Relaxed structures from a DFT study of these cases:
- dichlorobis(cyclopentadienyl)hafnium adsorbed on a full inhibitor layer of acetic acid (bound by AcOH + OH* → C2H3O2* + H2O; 6.7 per nm²) on amorphous HfO2 with 6.7 OH per nm²
- the reaction [C2H3O2]* + HfCp2Cl2 → Cl* + [C2H3O2]Hf(C5H5)2Cl* (HfCp2Cl2 = dichlorobis(cyclopentadienyl)hafnium) at a full inhibitor layer of acetic acid (bound by AcOH + OH* → C2H3O2* + H2O; 6.7 per nm²) on amorphous HfO2 with 6.7 OH per nm²
- dichlorobis(cyclopentadienyl)hafnium adsorbed on a full inhibitor layer of acetic acid (bound by AcOH + OH* → C2H3O2* + H2O; 6.7 per nm²), less one molecule per cell, on amorphous HfO2 with 6.7 OH per nm²
- the reaction [C2H3O2]* + HfCp2Cl2 → Cl* + [C2H3O2]Hf(C5H5)2Cl* (HfCp2Cl2 = dichlorobis(cyclopentadienyl)hafnium) at a full inhibitor layer of acetic acid (bound by AcOH + OH* → C2H3O2* + H2O; 6.7 per nm²), less one molecule per cell, on amorphous HfO2 with 6.7 OH per nm²
- the reaction O-H* + HfCp2Cl2 → O-Hf(C5H5)Cl2* + CpH (HfCp2Cl2 = dichlorobis(cyclopentadienyl)hafnium) at a full inhibitor layer of acetic acid (bound by AcOH + OH* → C2H3O2* + H2O; 6.7 per nm²), less one molecule per cell, on amorphous HfO2 with 6.7 OH per nm²
- the reaction O-H* + HfCp2Cl2 → O-Hf(C5H5)2Cl* + HCl (HfCp2Cl2 = dichlorobis(cyclopentadienyl)hafnium) at a full inhibitor layer of acetic acid (bound by AcOH + OH* → C2H3O2* + H2O; 6.7 per nm²), less one molecule per cell, on amorphous HfO2 with 6.7 OH per nm²

They can include metastable forms and reference structures, such as a clean host or a free molecule. Learned potentials proposed many of the starting structures, and made any amorphous part.

A slab (C26Cl2H40Hf29O71), relaxed in r2SCAN+rVV10 with the first 49 atoms held:
168
Lattice="11.0452 0 0 -0.3012 10.8186 0 0 0 32.5" pbc="T T F"
H 3.936 6.808 6
O 4.147 7.473 6.655
H 0.503 1.544 7.021
H 2.618 3.776 7.005
O 1.034 0.885 7.479
O 1.971 3.436 7.627
H 6.892 8.544 7.691
O 1.544 9.102 7.869
O 9.528 8.735 8.066
Hf 3.057 7.979 8.209
H 4.377 10.627 8.22
O 2.018 6.307 8.3
O 4.565 9.685 8.312
O 6.901 8.257 8.61
Hf -0.088 9.996 8.559
O 10.165 4.413 8.75
Hf 2.333 1.742 8.914
O 4.261 1.958 8.916
Hf 1.026 4.792 8.981
H 6.879 6.044 8.958
O 9.872 0.572 9.287
O 6.962 5.309 9.578
O 7.571 2.533 9.751
Hf 8.725 8.243 9.782
O 1.72 0.124 9.932
Hf 5.617 9.168 10.042
O 1.548 3.061 10.13
Hf 8.717 4.309 10.109
O 3.958 7.954 10.117
Hf 5.618 2.347 10.356
O 9.403 6.454 10.389
O 10.53 9.066 10.431
O 5.564 0.263 10.567
Hf 8.797 1.012 10.78
O 7.66 9.826 10.836
O 0.983 5.385 10.872
O 5.046 4.194 10.951
O 6.887 7.56 10.973
O 9.74 2.813 11.216
Hf 6.206 5.764 11.69
O 1.466 8.172 11.661
Hf 0.733 10.249 11.7
Hf -0.152 6.857 11.828
Hf 0.517 3.438 11.92
O 7.726 4.499 11.956
O 4.279 2.079 12.061
O 6.846 1.814 12.203
Hf 3.387 7.977 12.179
O 5.192 9.052 12.168
O 9.983 0.161 12.216
O 1.009 1.478 12.31
O 4.163 6.105 12.353
O 10.268 5.031 12.517
O 2.822 10.165 12.609
Hf 5.159 0.297 12.69
Hf 4.007 3.993 12.689
O 9.404 8.088 12.789
Hf 7.392 8.699 12.752
O 2.134 3.875 13.358
O 6.757 6.843 13.428
O 6.663 10.458 13.503
Hf 7.356 3.117 13.652
O 5.601 4.103 13.743
O 0.445 9.86 13.71
Hf 10.731 1.067 13.929
O 0.436 6.822 13.882
O 10.937 3.129 14.095
O 8.775 1.713 14.242
O 3.023 8.056 14.245
Hf 10.172 5.09 14.481
O 4.312 0.373 14.625
O 8.207 4.68 14.727
Hf 2.216 10.093 14.704
O 7.948 8.752 14.831
Hf 10.136 8.587 14.851
O 1.525 1.162 15.024
Hf 7.935 0.097 15.202
O 6.501 1.823 15.235
Hf 1.728 3.233 15.309
Hf 7.402 6.682 15.342
O 9.639 10.545 15.261
O 9.419 6.739 15.418
Hf 1.893 6.763 15.353
O 0.686 5.054 15.722
O 3.2 5.076 15.651
O 1.027 8.558 15.837
O 5.598 7.873 15.867
O 5.805 10.059 16.23
Hf 4.974 1.303 16.338
O 3.501 2.623 16.278
O 6.254 5.312 16.457
C 5.464 8.871 16.602
O 10.887 2.744 16.819
H 8.256 3.052 16.809
O 2.956 10.624 16.879
C 6.51 4.243 17.058
O 9.585 8.712 17.109
O 8.188 0.559 17.267
H 0.685 0.611 17.435
O 5.528 3.484 17.361
H 8.542 4.704 17.389
O 7.758 7.43 17.353
C 7.879 3.846 17.453
Hf 3.606 4.525 17.527
O 2.377 6.546 17.493
H 0.596 9.71 17.474
O 1.662 3.604 17.6
C 0.401 3.371 17.735
C 8.685 8.179 17.795
H 4.002 8.142 17.979
C 4.934 8.706 17.986
C 0.854 10.623 18.008
C 2.318 10.816 17.99
H -0.086 7.191 18.145
O 6.218 1.054 18.193
C 7.462 0.852 18.258
H 7.829 3.507 18.482
H 5.661 8.073 18.499
H 4.809 9.654 18.499
H 10.304 4.878 18.612
C 1.784 6.375 18.647
O 4.777 5.714 18.674
C 10.72 3.912 18.914
O 3.265 0.371 18.998
C 0.615 7.214 18.979
H 0.471 10.599 19.023
H 0.935 8.248 19.092
H 9.888 3.268 19.185
C 8.645 8.415 19.283
H 9.248 0.784 19.406
O 2.208 5.47 19.369
H 7.703 8.908 19.532
C 8.191 0.977 19.569
H 9.481 9.024 19.618
H 0.346 4.09 19.746
O 6.689 5.23 19.72
C 5.565 5.706 19.724
Cl 3.786 2.993 19.79
H 8.63 7.451 19.796
H 0.456 1.755 19.885
H 0.156 6.878 19.906
H 8.053 1.977 19.984
H 7.799 0.28 20.307
H 5.994 1.862 20.573
H 4.604 7.357 20.702
H 5.535 10.001 20.753
C 0.812 1.611 20.89
C 4.963 6.354 20.942
Cl 2.473 9.128 20.964
Hf 3.182 0.78 21.161
H 4.078 5.783 21.23
H 0.004 10.304 21.296
C 5.602 1.301 21.4
H 1.708 3.592 21.399
C 5.206 10.719 21.489
C 0.725 0.419 21.63
C 1.468 2.582 21.691
H 5.683 6.384 21.758
C 4.953 1.861 22.526
H 4.841 2.917 22.721
C 4.532 10.406 22.7
C 1.374 0.624 22.869
C 1.803 1.976 22.911
H 4.28 9.416 23.041
C 4.512 0.791 23.344
H 1.194 10.703 23.647
H 2.309 2.461 23.731
H 3.996 0.878 24.287

A slab (C26Cl2H40Hf29O71), relaxed in r2SCAN+rVV10 with the first 49 atoms held:
168
Lattice="11.0452 0 0 -0.3012 10.8186 0 0 0 32.5" pbc="T T F"
H 3.936 6.808 6
O 4.147 7.473 6.655
H 0.503 1.544 7.021
H 2.618 3.776 7.005
O 1.034 0.885 7.479
O 1.971 3.436 7.627
H 6.892 8.544 7.691
O 1.544 9.102 7.869
O 9.528 8.735 8.066
Hf 3.057 7.979 8.209
H 4.377 10.627 8.22
O 2.018 6.307 8.3
O 4.565 9.685 8.312
O 6.901 8.257 8.61
Hf -0.088 9.996 8.559
O 10.165 4.413 8.75
Hf 2.333 1.742 8.914
O 4.261 1.958 8.916
Hf 1.026 4.792 8.981
H 6.879 6.044 8.958
O 9.872 0.572 9.287
O 6.962 5.309 9.578
O 7.571 2.533 9.751
Hf 8.725 8.243 9.782
O 1.72 0.124 9.932
Hf 5.617 9.168 10.042
O 1.548 3.061 10.13
Hf 8.717 4.309 10.109
O 3.958 7.954 10.117
Hf 5.618 2.347 10.356
O 9.403 6.454 10.389
O 10.53 9.066 10.431
O 5.564 0.263 10.567
Hf 8.797 1.012 10.78
O 7.66 9.826 10.836
O 0.983 5.385 10.872
O 5.046 4.194 10.951
O 6.887 7.56 10.973
O 9.74 2.813 11.216
Hf 6.206 5.764 11.69
O 1.466 8.172 11.661
Hf 0.733 10.249 11.7
Hf -0.152 6.857 11.828
Hf 0.517 3.438 11.92
O 7.726 4.499 11.956
O 4.279 2.079 12.061
O 6.846 1.814 12.203
Hf 3.387 7.977 12.179
O 5.192 9.052 12.168
O 9.975 0.162 12.198
O 1.011 1.486 12.312
O 4.169 6.108 12.358
O 10.288 5.043 12.55
O 2.822 10.168 12.581
Hf 5.17 0.297 12.682
Hf 4.02 3.979 12.688
O 9.399 8.093 12.774
Hf 7.392 8.686 12.759
O 2.168 3.885 13.402
O 6.79 6.82 13.426
O 6.659 10.45 13.507
Hf 7.378 3.135 13.647
O 5.616 4.126 13.74
O 0.414 9.887 13.674
Hf 10.685 1.05 13.903
O 0.416 6.866 13.926
O 10.923 3.113 14.063
O 8.757 1.697 14.223
O 2.996 8.094 14.262
Hf 10.242 5.108 14.515
O 4.298 0.422 14.603
O 8.257 4.663 14.746
Hf 2.205 10.094 14.662
Hf 10.129 8.6 14.849
O 7.962 8.743 14.832
O 1.472 1.125 15.041
Hf 7.915 0.084 15.213
O 6.517 1.833 15.237
Hf 1.675 3.104 15.281
O 9.621 10.554 15.269
Hf 7.419 6.648 15.355
O 9.439 6.734 15.44
Hf 1.836 6.89 15.504
O 0.858 5.005 15.662
O 5.649 7.857 15.764
O 1.027 8.755 15.776
O 3.619 2.891 16.011
O 5.762 10.038 16.197
Hf 4.947 1.384 16.282
O 3.355 5.778 16.277
O 6.279 5.265 16.518
C 5.404 8.836 16.496
O 10.873 2.733 16.768
O 2.921 10.809 16.885
H 8.31 3.038 16.962
C 6.543 4.211 17.142
O 9.59 8.704 17.126
H 0.593 0.145 17.299
O 8.134 0.547 17.273
H 8.58 4.727 17.421
O 7.756 7.415 17.354
O 1.761 3.317 17.532
O 5.574 3.436 17.468
C 7.925 3.868 17.555
O 1.197 7.048 17.567
H 3.671 8.244 17.6
C 0.489 3.176 17.725
Hf 3.647 4.512 17.653
C 8.662 8.203 17.79
C 4.686 8.605 17.784
H 0.809 9.417 17.877
C 2.595 0.091 18.015
C 0.877 10.486 18.089
C 7.386 0.855 18.248
O 6.139 1.015 18.158
H 5.191 7.784 18.294
H 4.638 9.497 18.4
H 7.888 3.6 18.606
C 1.338 6.438 18.661
H 10.459 4.566 18.837
O 2.195 5.546 18.881
O 4.835 5.564 18.926
O 3.207 0.557 19.006
C 10.913 3.588 19.007
H 0.464 10.7 19.069
C 8.514 8.557 19.249
H 10.101 2.916 19.267
H 9.169 0.935 19.381
H 10.419 6.574 19.442
H 7.557 9.069 19.373
C 8.104 1.056 19.555
H 9.323 9.196 19.595
H 0.613 3.678 19.791
C 0.389 6.81 19.762
H 8.452 7.648 19.849
H 0.44 7.886 19.916
H 7.885 2.043 19.963
C 5.586 5.458 19.998
Cl 3.346 3.11 20.148
O 6.509 4.666 20.114
H 7.779 0.337 20.303
H 0.133 1.451 20.365
H 5.503 10.196 20.406
H 5.799 2.07 20.508
H 0.627 6.289 20.685
H 5.133 7.437 20.696
Cl 2.664 9.05 20.682
C 5.206 6.421 21.09
Hf 3.149 0.694 21.214
C 5.223 10.808 21.249
C 0.645 1.227 21.283
C 5.52 1.394 21.298
H 4.203 6.165 21.439
H 0.155 9.839 21.441
H 5.916 6.372 21.913
C 0.497 10.772 21.857
H 1.338 3.233 21.974
C 1.269 2.171 22.138
C 4.956 1.786 22.537
C 4.694 10.323 22.475
H 4.539 9.287 22.727
H 4.792 2.805 22.851
C 1.559 0.091 23.04
C 1.82 1.474 23.223
C 4.669 0.612 23.273
H 1.562 10.105 23.69
H 2.353 1.922 24.046
H 4.246 0.565 24.263

A slab (C24Cl2H38Hf29O70), relaxed in r2SCAN+rVV10 with the first 49 atoms held:
163
Lattice="11.0452 0 0 -0.3012 10.8186 0 0 0 32.5" pbc="T T F"
H 3.936 6.808 6
O 4.147 7.473 6.655
H 0.503 1.544 7.021
H 2.618 3.776 7.005
O 1.034 0.885 7.479
O 1.971 3.436 7.627
H 6.892 8.544 7.691
O 1.544 9.102 7.869
O 9.528 8.735 8.066
Hf 3.057 7.979 8.209
H 4.377 10.627 8.22
O 2.018 6.307 8.3
O 4.565 9.685 8.312
O 6.901 8.257 8.61
Hf -0.088 9.996 8.559
O 10.165 4.413 8.75
Hf 2.333 1.742 8.914
O 4.261 1.958 8.916
Hf 1.026 4.792 8.981
H 6.879 6.044 8.958
O 9.872 0.572 9.287
O 6.962 5.309 9.578
O 7.571 2.533 9.751
Hf 8.725 8.243 9.782
O 1.72 0.124 9.932
Hf 5.617 9.168 10.042
O 1.548 3.061 10.13
Hf 8.717 4.309 10.109
O 3.958 7.954 10.117
Hf 5.618 2.347 10.356
O 9.403 6.454 10.389
O 10.53 9.066 10.431
O 5.564 0.263 10.567
Hf 8.797 1.012 10.78
O 7.66 9.826 10.836
O 0.983 5.385 10.872
O 5.046 4.194 10.951
O 6.887 7.56 10.973
O 9.74 2.813 11.216
Hf 6.206 5.764 11.69
O 1.466 8.172 11.661
Hf 0.733 10.249 11.7
Hf -0.152 6.857 11.828
Hf 0.517 3.438 11.92
O 7.726 4.499 11.956
O 4.279 2.079 12.061
O 6.846 1.814 12.203
Hf 3.387 7.977 12.179
O 5.192 9.052 12.168
O 9.976 0.18 12.217
O 1.002 1.497 12.329
O 4.171 6.112 12.334
O 2.799 10.156 12.547
O 10.298 5.015 12.572
Hf 5.203 0.304 12.662
Hf 4.009 4 12.67
O 9.395 8.094 12.785
Hf 7.391 8.684 12.779
O 2.134 3.886 13.329
O 6.756 6.829 13.466
O 6.681 10.458 13.512
Hf 7.346 3.117 13.692
O 5.603 4.133 13.725
O 0.401 9.898 13.687
Hf 10.725 1.056 13.937
O 0.428 6.821 13.902
O 8.777 1.709 14.223
O -0.082 3.102 14.227
O 3.003 8.093 14.236
O 4.3 0.363 14.53
Hf 10.222 5.082 14.542
Hf 2.206 10.043 14.626
O 8.25 4.631 14.793
Hf 10.114 8.603 14.863
O 7.927 8.751 14.87
O 1.568 1.182 15.042
Hf 7.933 0.123 15.223
O 6.474 1.816 15.233
Hf 1.782 3.2 15.266
O 9.632 10.564 15.303
Hf 7.4 6.609 15.387
O 9.414 6.733 15.38
Hf 1.841 6.844 15.4
O 3.336 5.46 15.496
O 0.791 5.006 15.768
O 0.981 8.675 15.764
O 3.792 2.882 16.057
O 5.663 7.876 16.072
O 5.818 10.081 16.243
Hf 4.9 1.194 16.255
O 6.204 5.191 16.44
O 3.016 10.359 16.678
C 5.678 8.902 16.766
Hf 4.302 4.692 16.996
H 6.845 4.661 17.019
O 9.676 8.619 17.122
O 8.202 0.702 17.28
O 1.1 2.808 17.268
O 7.906 7.261 17.41
H 0.712 0.112 17.452
O 1.906 7.045 17.589
C 2.791 0.145 17.707
C 8.896 7.946 17.829
O 6.189 1.326 18.016
O 3.478 1.056 18.206
C 7.423 1.11 18.182
C 1.416 3.608 18.196
O 2.518 4.222 18.231
O 3.952 6.406 18.179
H 1.035 9.483 18.181
C 1.143 10.569 18.182
O 7.551 4.094 18.323
C 5.557 8.873 18.259
C 2.797 6.864 18.452
H 5.612 7.861 18.638
H 4.614 9.34 18.556
O 5.36 3.971 18.716
H 6.35 9.491 18.683
H 10.614 4.398 18.808
H 1.228 0.204 19.147
C 6.583 4.134 19.1
C 0.4 3.851 19.266
C 9.126 7.918 19.319
C 8.021 1.287 19.547
H 8.883 1.948 19.459
H -0.001 2.899 19.614
H 9.522 6.934 19.583
H 9.838 8.685 19.618
H 8.376 0.315 19.901
C 2.512 7.181 19.884
H 8.182 8.035 19.855
H 1.56 7.695 19.999
H 2.875 2.023 20.073
H 0.81 4.412 20.101
H 5.143 0.828 20.158
H 7.307 1.698 20.254
H 3.326 7.772 20.305
H 2.49 6.233 20.429
C 6.789 4.42 20.56
H 2.573 10.318 20.643
H 7.849 4.465 20.803
H 6.324 5.382 20.792
C 4.939 0.238 21.042
C 2.627 2.375 21.065
H 6.297 3.675 21.186
H 4.044 4.054 21.313
C 3.433 10.347 21.295
H 1.008 0.987 21.748
C 3.244 3.456 21.722
C 1.654 1.831 21.948
C 5.805 0.001 22.136
H 6.788 0.423 22.269
C 3.55 9.709 22.547
Hf 3.849 1.365 22.972
C 2.648 3.597 23.004
H 2.788 9.128 23.042
C 1.654 2.609 23.131
C 4.832 10.01 23.072
Cl 5.7 2.705 23.708
H 2.937 4.306 23.763
H 1.046 2.432 24.002
H 5.204 9.709 24.038
Cl 3.052 0.646 25.108

A slab (C24Cl2H38Hf29O70), relaxed in r2SCAN+rVV10 with the first 49 atoms held:
163
Lattice="11.0452 0 0 -0.3012 10.8186 0 0 0 32.5" pbc="T T F"
H 3.936 6.808 6
O 4.147 7.473 6.655
H 0.503 1.544 7.021
H 2.618 3.776 7.005
O 1.034 0.885 7.479
O 1.971 3.436 7.627
H 6.892 8.544 7.691
O 1.544 9.102 7.869
O 9.528 8.735 8.066
Hf 3.057 7.979 8.209
H 4.377 10.627 8.22
O 2.018 6.307 8.3
O 4.565 9.685 8.312
O 6.901 8.257 8.61
Hf -0.088 9.996 8.559
O 10.165 4.413 8.75
Hf 2.333 1.742 8.914
O 4.261 1.958 8.916
Hf 1.026 4.792 8.981
H 6.879 6.044 8.958
O 9.872 0.572 9.287
O 6.962 5.309 9.578
O 7.571 2.533 9.751
Hf 8.725 8.243 9.782
O 1.72 0.124 9.932
Hf 5.617 9.168 10.042
O 1.548 3.061 10.13
Hf 8.717 4.309 10.109
O 3.958 7.954 10.117
Hf 5.618 2.347 10.356
O 9.403 6.454 10.389
O 10.53 9.066 10.431
O 5.564 0.263 10.567
Hf 8.797 1.012 10.78
O 7.66 9.826 10.836
O 0.983 5.385 10.872
O 5.046 4.194 10.951
O 6.887 7.56 10.973
O 9.74 2.813 11.216
Hf 6.206 5.764 11.69
O 1.466 8.172 11.661
Hf 0.733 10.249 11.7
Hf -0.152 6.857 11.828
Hf 0.517 3.438 11.92
O 7.726 4.499 11.956
O 4.279 2.079 12.061
O 6.846 1.814 12.203
Hf 3.387 7.977 12.179
O 5.192 9.052 12.168
O 9.976 0.18 12.218
O 1.002 1.496 12.327
O 4.172 6.112 12.334
O 10.297 5.015 12.571
O 2.802 10.157 12.551
Hf 5.2 0.303 12.663
Hf 4.009 4 12.67
O 9.396 8.096 12.783
Hf 7.392 8.686 12.777
O 2.132 3.889 13.32
O 6.759 6.829 13.462
O 6.682 10.459 13.509
Hf 7.345 3.114 13.694
O 5.602 4.127 13.729
O 0.404 9.899 13.687
Hf 10.729 1.056 13.938
O 0.429 6.819 13.899
O 8.777 1.709 14.226
O -0.081 3.102 14.224
O 3.007 8.091 14.236
O 4.304 0.365 14.536
Hf 10.22 5.079 14.541
Hf 2.209 10.049 14.632
O 8.249 4.63 14.791
Hf 10.116 8.605 14.859
O 7.929 8.751 14.868
O 1.57 1.185 15.038
Hf 7.932 0.121 15.223
O 6.477 1.813 15.253
Hf 1.786 3.215 15.263
O 9.634 10.564 15.302
Hf 7.402 6.609 15.381
O 9.415 6.734 15.373
Hf 1.842 6.84 15.393
O 3.321 5.433 15.478
O 0.785 5.006 15.769
O 0.984 8.671 15.761
O 3.788 2.872 16.045
O 5.661 7.857 16.059
O 5.809 10.062 16.22
Hf 4.897 1.188 16.269
O 6.209 5.189 16.431
C 5.677 8.888 16.749
O 3.02 10.369 16.687
H 6.852 4.63 16.972
Hf 4.307 4.679 16.978
O 9.681 8.61 17.12
O 8.191 0.648 17.289
O 1.112 2.804 17.267
H 0.688 0.096 17.391
O 7.91 7.253 17.407
O 1.935 7.041 17.58
C 2.758 0.159 17.703
C 8.908 7.927 17.824
O 6.175 1.232 18.052
H 1.016 9.465 18.113
C 1.104 10.551 18.134
C 7.408 1.002 18.212
O 3.41 1.088 18.208
O 3.966 6.372 18.188
C 5.569 8.858 18.242
C 1.512 3.476 18.257
O 7.568 4.001 18.272
O 2.569 4.165 18.255
C 2.829 6.882 18.444
O 5.372 3.865 18.635
H 5.579 7.844 18.618
H 4.66 9.379 18.551
H 6.404 9.425 18.657
C 6.592 4.011 19.036
H 1.152 0.157 19.102
H 10.772 4.015 19.231
C 9.161 7.865 19.31
C 0.646 3.475 19.479
H 9.559 6.874 19.541
C 8.01 1.117 19.581
H 8.693 1.968 19.571
H 9.88 8.622 19.616
H 0.349 2.452 19.719
H 8.605 0.224 19.785
C 2.576 7.311 19.854
H 8.225 7.968 19.861
H 1.581 7.734 19.968
H 5.078 0.691 20.13
H 3.329 8.043 20.155
H 1.137 3.946 20.326
H 7.266 1.263 20.36
C 6.769 4.22 20.512
H 2.701 6.444 20.506
H 2.504 0.551 20.705
H 7.817 4.359 20.769
H 6.191 5.098 20.81
C 4.651 0.084 20.916
H 3.599 3.168 20.95
H 6.372 3.366 21.061
C 3.274 0.003 21.219
H 6.101 9.877 21.84
C 5.033 10.021 21.796
C 3.443 3.089 22.019
H 1.495 2.002 22.192
C 2.806 9.942 22.313
C 2.34 2.468 22.672
C 4.087 9.432 22.653
H 1.877 9.694 22.804
H 5.231 4.102 22.869
C 4.294 3.596 23.027
Hf 4.352 1.087 23.184
Cl 6.703 1.61 23.267
H 4.299 8.755 23.465
C 2.533 2.575 24.063
C 3.751 3.261 24.285
H 1.889 2.169 24.827
H 4.199 3.461 25.245
Cl 4.11 0.161 25.376

A slab (C24Cl2H38Hf29O70), relaxed in r2SCAN+rVV10 with the first 49 atoms held:
163
Lattice="11.0452 0 0 -0.3012 10.8186 0 0 0 32.5" pbc="T T F"
H 3.936 6.808 6
O 4.147 7.473 6.655
H 0.503 1.544 7.021
H 2.618 3.776 7.005
O 1.034 0.885 7.479
O 1.971 3.436 7.627
H 6.892 8.544 7.691
O 1.544 9.102 7.869
O 9.528 8.735 8.066
Hf 3.057 7.979 8.209
H 4.377 10.627 8.22
O 2.018 6.307 8.3
O 4.565 9.685 8.312
O 6.901 8.257 8.61
Hf -0.088 9.996 8.559
O 10.165 4.413 8.75
Hf 2.333 1.742 8.914
O 4.261 1.958 8.916
Hf 1.026 4.792 8.981
H 6.879 6.044 8.958
O 9.872 0.572 9.287
O 6.962 5.309 9.578
O 7.571 2.533 9.751
Hf 8.725 8.243 9.782
O 1.72 0.124 9.932
Hf 5.617 9.168 10.042
O 1.548 3.061 10.13
Hf 8.717 4.309 10.109
O 3.958 7.954 10.117
Hf 5.618 2.347 10.356
O 9.403 6.454 10.389
O 10.53 9.066 10.431
O 5.564 0.263 10.567
Hf 8.797 1.012 10.78
O 7.66 9.826 10.836
O 0.983 5.385 10.872
O 5.046 4.194 10.951
O 6.887 7.56 10.973
O 9.74 2.813 11.216
Hf 6.206 5.764 11.69
O 1.466 8.172 11.661
Hf 0.733 10.249 11.7
Hf -0.152 6.857 11.828
Hf 0.517 3.438 11.92
O 7.726 4.499 11.956
O 4.279 2.079 12.061
O 6.846 1.814 12.203
Hf 3.387 7.977 12.179
O 5.192 9.052 12.168
O 9.979 0.18 12.215
O 1.003 1.497 12.329
O 4.173 6.111 12.335
O 2.8 10.156 12.548
O 10.298 5.014 12.571
Hf 5.203 0.304 12.661
Hf 4.01 3.999 12.672
O 9.394 8.095 12.783
Hf 7.39 8.682 12.781
O 2.134 3.885 13.329
O 6.755 6.826 13.47
O 6.681 10.457 13.509
Hf 7.345 3.114 13.695
O 5.601 4.128 13.734
O 0.402 9.899 13.686
Hf 10.727 1.056 13.936
O 0.426 6.822 13.9
O 8.779 1.707 14.22
O -0.081 3.102 14.228
O 3.005 8.092 14.235
O 4.303 0.368 14.531
Hf 10.22 5.081 14.54
Hf 2.207 10.047 14.626
O 8.249 4.628 14.797
Hf 10.114 8.602 14.861
O 7.926 8.749 14.87
O 1.57 1.182 15.043
Hf 7.935 0.119 15.219
O 6.478 1.815 15.236
Hf 1.784 3.201 15.268
O 9.634 10.561 15.299
Hf 7.396 6.602 15.393
O 9.41 6.731 15.375
Hf 1.842 6.846 15.397
O 3.334 5.455 15.486
O 0.79 5.011 15.766
O 0.98 8.675 15.758
O 3.792 2.877 16.063
O 5.666 7.879 16.082
O 5.82 10.085 16.245
Hf 4.907 1.192 16.259
O 6.209 5.194 16.477
O 3.022 10.35 16.672
C 5.684 8.907 16.773
Hf 4.298 4.693 16.99
H 6.833 4.713 17.124
O 9.687 8.607 17.123
O 8.215 0.69 17.268
O 1.088 2.815 17.266
O 7.913 7.254 17.408
H 0.726 0.17 17.479
O 1.933 7.068 17.58
C 2.804 0.132 17.707
C 8.912 7.926 17.828
O 6.213 1.332 18.02
H 1.014 9.484 18.121
O 3.5 1.036 18.209
C 7.444 1.099 18.179
C 1.377 3.668 18.159
O 2.488 4.264 18.2
O 3.971 6.412 18.179
C 1.152 10.564 18.179
C 5.582 8.884 18.268
O 7.483 4.163 18.435
C 2.826 6.896 18.444
H 10.623 4.623 18.635
H 4.664 9.388 18.582
O 5.285 3.933 18.735
H 5.611 7.873 18.65
H 6.405 9.473 18.675
H 1.257 0.153 19.169
C 0.318 4.008 19.157
C 6.489 4.084 19.176
C 9.146 7.876 19.317
C 8.066 1.28 19.531
H 8.781 2.1 19.461
H 10.855 3.104 19.487
H 9.305 6.836 19.612
H 10.004 8.482 19.599
H 8.619 0.377 19.794
H 8.254 8.217 19.845
C 2.549 7.254 19.869
H 2.704 1.958 19.993
H 0.718 4.552 20.009
H 1.622 7.813 19.969
H 5.055 1.092 20.249
H 7.328 1.508 20.292
H 3.388 7.811 20.289
H 2.473 6.318 20.43
C 6.639 4.202 20.666
H 2.636 10.337 20.676
C 2.395 2.38 20.937
H 7.686 4.187 20.958
H 6.195 5.15 20.984
C 4.874 0.516 21.146
H 3.767 4.105 21.113
H 6.089 3.418 21.184
C 3.449 10.491 21.367
C 2.959 3.524 21.534
H 0.781 1.007 21.652
C 1.391 1.885 21.809
C 5.698 0.428 22.292
H 6.614 0.972 22.46
C 3.578 9.911 22.645
C 2.283 3.762 22.761
C 1.309 2.761 22.921
Hf 3.551 1.567 22.974
H 2.866 9.256 23.123
C 4.778 10.39 23.225
H 2.513 4.54 23.471
H 0.66 2.641 23.773
Cl 5.177 3.043 23.931
H 5.133 10.167 24.219
Cl 2.545 0.769 24.989
